Relaxed structures from a DFT study of gaseous SnHMe2; name: hydridodimethyltin

They can include metastable forms and fragments. An ion may have rearranged or come apart. Learned potentials proposed many of the starting structures.

The neutral form of SnHMe2 (2 C, 7 H and 1 Sn atoms, doublet), relaxed in ωB97X-D3(BJ):
10
pbc="F F F"
Sn 0.84 -0.565 0.307
H 2.365 0.154 -0.06
C -0.27 0.794 1.551
H 0.271 1.004 2.473
H -0.418 1.73 1.006
H -1.244 0.371 1.798
C -0.244 -0.843 -1.53
H -1.219 -1.29 -1.331
H -0.391 0.131 -2.003
H 0.311 -1.487 -2.212

The cation of SnHMe2 (2 C, 7 H and 1 Sn atoms, charge +1, singlet), relaxed in ωB97X-D3(BJ):
10
pbc="F F F"
Sn 0.692 0.136 -0.065
H 2.345 0.456 -0.218
C -0.284 0.81 1.662
H 0.212 0.375 2.533
H -0.181 1.896 1.721
H -1.335 0.53 1.644
C -0.253 -0.916 -1.611
H -1.296 -1.107 -1.366
H -0.182 -0.325 -2.527
H 0.281 -1.856 -1.771

The anion of SnHMe2 (2 C, 7 H and 1 Sn atoms, charge -1, singlet), relaxed in ωB97X-D3(BJ):
10
pbc="F F F"
Sn 0.031 -0.36 1.323
H -1.756 -0.117 1.395
C -0.037 -1.546 -0.569
H 0.979 -1.677 -0.959
H -0.463 -2.54 -0.393
H -0.639 -1.038 -1.33
C 0.415 1.571 0.269
H -0.244 1.684 -0.599
H 1.455 1.601 -0.078
H 0.258 2.422 0.94
